Relaxed structures: Fm-3m LaSb(100) on Fm-3m BaS(100)

1 cell of LaSb(100) on 1 of BaS(100), with [01-1] along [011]; the film is strained by −2.3% and −2.3% in the plane and +0.6% along its normal. The learned potential PET-MAD placed the film on the substrate, for up to three pairs of terminations. DFT then relaxed up to 6 Å on each side of the interface, with the rest of the substrate held and the rest of the film rigid, and the same atoms of each slab alone.

The interface (6 Ba, 4 La, 6 S and 4 Sb atoms), relaxed in r2SCAN+rVV10:
20
Lattice="4.517 0 0 0 4.517 0 0 0 43.2" pbc="T T F"
S 0.002 0.002 7.098
Ba 2.262 2.259 7.092
Ba 0.004 0.004 10.232
S 2.26 2.264 10.224
S 0 0 13.441
Ba 2.259 2.259 13.441
Ba 0 0 16.635
S 2.259 2.259 16.635
Ba 2.259 2.253 19.841
S 0 4.512 19.805
Ba 0.002 4.505 22.976
S 2.259 2.247 23.109
La 2.259 2.242 26.216
Sb 0 4.501 26.343
Sb 2.26 2.238 29.551
La 0.002 4.496 29.584
Sb 0 4.493 32.846
La 2.262 2.234 32.862
La 0.003 4.499 36.015
Sb 2.259 2.24 36.176

The strained slab of Fm-3m LaSb(100) alone (4 La and 4 Sb atoms), relaxed in r2SCAN+rVV10:
8
Lattice="4.517 0 0 0 4.517 0 0 0 23.04" pbc="T T F"
Sb 0.002 4.487 6.569
La 2.26 2.228 6.67
Sb 2.261 2.222 9.887
La 0.003 4.481 9.855
Sb 0.005 4.471 13.147
La 2.267 2.212 13.164
La 0.008 4.477 16.317
Sb 2.263 2.218 16.478
